Relaxed structures from a DFT study of the aqueous oxidation of the Ge-H bond of Ge(OH)3-H by H2O2; 3 further explicit waters, multistep oxidation

They can include metastable forms and fragments. Learned potentials proposed many of the starting structures.

The reactants' complex (1 Ge, 12 H and 8 O atoms, singlet), relaxed in B3LYP-D4 in a continuum of water:
21
pbc="F F F"
O 0.217 1.137 -1.337
Ge -0.333 2.149 0.037
O -1.277 1.18 1.195
O 1.255 2.575 0.794
H -1.149 3.34 -0.436
O 2.854 0.36 0.855
O 2.078 -0.478 -0.025
O -1.483 -2.643 -0.289
O -1.674 -0.687 -2.184
O -0.004 -1.25 1.464
H 0.943 0.541 -1.029
H -0.546 -1.847 0.877
H 2.334 1.207 0.868
H 0.095 -1.71 2.311
H 1.374 -0.849 0.581
H -0.839 0.313 1.384
H -1.549 -1.984 -1.027
H -1.449 -0.959 -3.086
H -1.016 -3.403 -0.667
H -0.994 -0.014 -1.938
H 1.162 3.022 1.652

The products' complex (1 Ge, 12 H and 8 O atoms, singlet), relaxed in B3LYP-D4 in a continuum of water:
21
pbc="F F F"
O -1.414 -1.912 0.829
Ge -1.311 -0.318 1.577
O 0.26 0.088 2.269
O -2.394 -0.234 2.979
H -1.747 1.77 0.597
O -0.505 0.492 -2.092
O -1.808 0.846 0.302
O 2.201 -0.344 0.423
O 0.47 -1.941 -1.105
O 1.934 1.588 -1.462
H -0.742 -2.001 0.094
H 1.003 -0.054 1.624
H -3.327 -0.354 2.736
H -1.051 0.718 -2.861
H -1.061 0.667 -1.295
H 2.212 0.414 -0.22
H 3.12 -0.483 0.696
H 0.124 -1.186 -1.629
H 1.194 -1.534 -0.58
H 1.041 1.295 -1.766
H 1.802 2.484 -1.116

An intermediate (1 Ge, 12 H and 8 O atoms, singlet), relaxed in B3LYP-D4 in a continuum of water:
21
pbc="F F F"
O -1.851 0.095 -0.028
Ge -0.807 -1.335 -0.514
O 0.054 -0.356 -1.887
O 0.797 -1.319 0.397
H -1.381 -2.419 -1.445
O -1.047 -2.157 2.255
O -1.558 -2.469 0.928
O 1.974 1.441 -1.808
O 1.748 1.022 0.699
O -0.521 2.118 1.169
H -2.527 -0.196 0.605
H -0.464 -0.398 -2.705
H 0.617 -1.674 1.289
H -1.604 -1.412 2.545
H 2.779 1.08 -2.21
H 1.964 1.275 -0.275
H 1.26 0.749 -1.95
H 0.895 1.548 0.93
H 1.414 0.043 0.617
H -1.069 1.424 0.709
H -0.671 2.94 0.676

An intermediate (1 Ge, 12 H and 8 O atoms, singlet), relaxed in B3LYP-D4 in a continuum of water:
21
pbc="F F F"
O -0.949 0.136 -0.304
Ge -0.12 -1.459 -0.508
O 0.783 -0.606 -2.285
O 1.588 -1.404 0.061
H -0.669 -2.488 -1.491
O -0.401 -1.788 2.247
O -0.85 -2.363 0.991
O 2.263 1.558 -1.904
O -2.347 0.156 2.129
O 0.667 2.286 0.159
H -1.528 0.134 0.492
H 0.133 -0.381 -2.97
H 1.605 -1.618 1.009
H -1.079 -1.086 2.4
H 3.143 1.327 -1.571
H 1.772 1.923 -1.122
H 1.36 0.21 -2.162
H -3.27 -0.133 2.209
H -2.291 0.981 2.635
H 0.044 1.53 0.002
H 0.147 3.085 -0.017
